Relaxed crystal structures

FeGa2Se4 (I-4), relaxed in r2SCAN:
{"group": "I-4", "cell": {"a": 5.649, "c": 10.729}, "sites": [["Fe", "2a", 0, 0, 0], ["Ga", "2b", 0, 0, 0.5], ["Ga", "2c", 0, 0.5, 0.25], ["Se", "8g", 0.2602, 0.2454, 0.1308]]}

MnSc2Se4 (Fd-3m), relaxed in r2SCAN:
{"group": "Fd-3m", "origin": 2, "cell": {"a": 11.119}, "sites": [["Mn", "8a", 0.125, 0.125, 0.125], ["Sc", "16d", 0.5, 0.5, 0.5], ["Se", "32e", 0.2564, 0.2564, 0.2564]]}

ZnMn2Se4 (Fd-3m), relaxed in r2SCAN:
{"group": "Fd-3m", "origin": 2, "cell": {"a": 10.656}, "sites": [["Zn", "8a", 0.125, 0.125, 0.125], ["Mn", "16d", 0.5, 0.5, 0.5], ["Se", "32e", 0.2578, 0.2578, 0.2578]]}

Ba2VSe4 (P21/m), relaxed in r2SCAN:
{"group": "P2_1/m", "cell": {"a": 7.093, "b": 6.994, "c": 9.277, "beta": 108.95}, "sites": [["Ba", "2e", 0.2077, 0.25, 0.4217], ["Ba", "2e", 0.287, 0.25, 0.9579], ["V", "2e", 0.7102, 0.25, 0.7911], ["Se", "2e", 0.8677, 0.25, 0.0553], ["Se", "2e", 0.9161, 0.25, 0.6378], ["Se", "4f", 0.4897, 0.5052, 0.7262]]}

Ba2VSe4 (Pnma), relaxed in r2SCAN:
{"group": "Pnma", "cell": {"a": 9.466, "b": 7, "c": 12.858}, "sites": [["Ba", "4c", 0.6328, 0.25, 0.4167], ["Ba", "4c", 0.9742, 0.25, 0.6688], ["V", "4c", 0.229, 0.25, 0.4265], ["Se", "4c", 0.9836, 0.25, 0.4055], ["Se", "4c", 0.3058, 0.25, 0.5989], ["Se", "8d", 0.3357, 0.9905, 0.3498]]}

ZnGa2Se4 (P-42m), relaxed in r2SCAN:
{"group": "P-42m", "cell": {"a": 5.464, "c": 5.634}, "sites": [["Zn", "1a", 0, 0, 0], ["Ga", "2f", 0.5, 0, 0.5], ["Se", "4n", 0.2659, 0.2659, 0.2394]]}
